Relaxed structures: LaW2Si2C

In LaW2Si2C, one Si atom in 8 was replaced by Al or Bi. All runs used one cell of 24 atoms, in which the atoms and the lattice relaxed.

Al substituting for Si in LaW2Si2C (P4/mmm), 1 in 8, relaxed in r2SCAN:
{"group": "I4mm", "cell": {"a": 8.463, "c": 11.073}, "sites": [["Al", "2a", 0, 0, 0.3587], ["C", "8c", 0.2495, 0.2495, 0.5027], ["La", "8c", 0.2493, 0.2493, 0.7497], ["Si", "2a", 0, 0, 0.1331], ["Si", "2a", 0, 0, 0.6361], ["Si", "2a", 0, 0, 0.8613], ["Si", "4b", 0, 0.5, 0.1373], ["Si", "4b", 0, 0.5, 0.3621], ["W", "8d", 0, 0.2501, 0.9983], ["W", "8d", 0, 0.2525, 0.5022]]}

Al substituting for Si in LaW2Si2C (P4/mmm), 1 in 8, relaxed in PBEsol:
{"group": "I4mm", "cell": {"a": 8.413, "c": 10.976}, "sites": [["Al", "2a", 0, 0, 0.3577], ["C", "8c", 0.2494, 0.2494, 0.5023], ["La", "8c", 0.2491, 0.2491, 0.7498], ["Si", "2a", 0, 0, 0.1331], ["Si", "2a", 0, 0, 0.6373], ["Si", "2a", 0, 0, 0.8605], ["Si", "4b", 0, 0.5, 0.1383], ["Si", "4b", 0, 0.5, 0.3613], ["W", "8d", 0, 0.2503, 0.9984], ["W", "8d", 0, 0.2524, 0.5026]]}

Bi substituting for Si in LaW2Si2C (P4/mmm), 1 in 8, relaxed in r2SCAN:
{"group": "I4mm", "cell": {"a": 8.503, "c": 11.198}, "sites": [["Bi", "2a", 0, 0, 0.3454], ["C", "8c", 0.2485, 0.2485, 0.4981], ["La", "8c", 0.2442, 0.2442, 0.7499], ["Si", "2a", 0, 0, 0.112], ["Si", "2a", 0, 0, 0.6403], ["Si", "2a", 0, 0, 0.8628], ["Si", "4b", 0, 0.5, 0.1427], ["Si", "4b", 0, 0.5, 0.3638], ["W", "8d", 0, 0.2525, 0.9997], ["W", "8d", 0, 0.2561, 0.509]]}

Bi substituting for Si in LaW2Si2C (P4/mmm), 1 in 8, relaxed in PBEsol:
{"group": "I4mm", "cell": {"a": 8.452, "c": 11.091}, "sites": [["Bi", "2a", 0, 0, 0.3454], ["C", "8c", 0.2488, 0.2488, 0.4985], ["La", "8c", 0.2442, 0.2442, 0.7499], ["Si", "2a", 0, 0, 0.1129], ["Si", "2a", 0, 0, 0.641], ["Si", "2a", 0, 0, 0.862], ["Si", "4b", 0, 0.5, 0.1432], ["Si", "4b", 0, 0.5, 0.3631], ["W", "8d", 0, 0.2527, 0.9996], ["W", "8d", 0, 0.2555, 0.5086]]}
